Relaxed crystal structures

BaSr2Sb2 (P-3m1), relaxed in PBE:
{"group": "P-3m1", "cell": {"a": 5.459, "c": 8.348}, "sites": [["Ba", "1a", 0, 0, 0], ["Sr", "2d", "1/3", "2/3", 0.3507], ["Sb", "2d", "1/3", "2/3", 0.7641]]}

Ba3Sb2 (P-3m1), relaxed in PBE:
{"group": "P-3m1", "cell": {"a": 5.921, "c": 7.409}, "sites": [["Ba", "1a", 0, 0, 0], ["Ba", "2d", "1/3", "2/3", 0.3043], ["Sb", "2d", "1/3", "2/3", 0.7882]]}

Ba3As2 (P-3m1), relaxed in PBE:
{"group": "P-3m1", "cell": {"a": 5.59, "c": 7.111}, "sites": [["Ba", "1a", 0, 0, 0], ["Ba", "2d", "1/3", "2/3", 0.3058], ["As", "2d", "1/3", "2/3", 0.7846]]}

Sr3As2 (P-3m1), relaxed in PBE:
{"group": "P-3m1", "cell": {"a": 5.118, "c": 7.522}, "sites": [["Sr", "1a", 0, 0, 0], ["Sr", "2d", "1/3", "2/3", 0.3364], ["As", "2d", "1/3", "2/3", 0.7742]]}

Ba2SrAs2 (P-3m1), relaxed in PBE:
{"group": "P-3m1", "cell": {"a": 5.471, "c": 7.115}, "sites": [["Sr", "1a", 0, 0, 0], ["Ba", "2d", "1/3", "2/3", 0.3044], ["As", "2d", "1/3", "2/3", 0.7941]]}
